Relaxed structures: PtSSe on WSSe

In the stack, the two sheets are strained by up to about 3% to share a cell.

The stack (Pt7S16Se16W9), relaxed in r2SCAN+rVV10:
48
Lattice="9.6277 0 0 -4.8138 8.3378 0 0 0 23.3539" pbc="T T F"
S 0 1.853 6.989
S 3.211 1.854 6.99
S 6.417 1.854 6.99
S -1.606 4.632 6.988
S 1.605 4.631 6.989
S 4.813 4.63 6.99
S -3.21 7.412 6.988
S 0.001 7.412 6.988
S 3.21 7.411 6.988
W 0 0 8.53
W 3.21 0.001 8.528
W 6.421 0.001 8.529
W 1.604 2.777 8.53
W 4.814 2.78 8.533
W 8.023 2.778 8.53
W -0.001 5.557 8.526
W 3.209 5.558 8.53
W 6.416 5.56 8.529
Se -0.001 1.853 10.245
Se 3.212 1.853 10.246
Se 6.419 1.853 10.246
Se -1.608 4.636 10.237
Se 1.601 4.629 10.24
Se 4.813 4.634 10.247
Se -3.207 7.414 10.241
Se 0.003 7.409 10.234
Se 3.209 7.409 10.244
Se 7.874 0.569 13.791
Se 1.686 1.758 13.792
Se 5.122 2.95 13.79
Se -1.062 4.138 13.798
Se 2.376 5.333 13.794
Se 5.81 6.518 13.794
Se -0.381 7.716 13.799
Pt 0.31 0.17 15.126
Pt 3.748 1.362 15.13
Pt 7.187 2.552 15.127
Pt 0.998 3.743 15.128
Pt 4.437 4.934 15.13
Pt -1.754 6.125 15.129
Pt 1.687 7.317 15.128
S 5.812 0.964 16.338
S -0.378 2.155 16.337
S 3.06 3.347 16.338
S 6.5 4.537 16.339
S 0.311 5.728 16.338
S 3.749 6.92 16.338
S -2.441 8.111 16.338
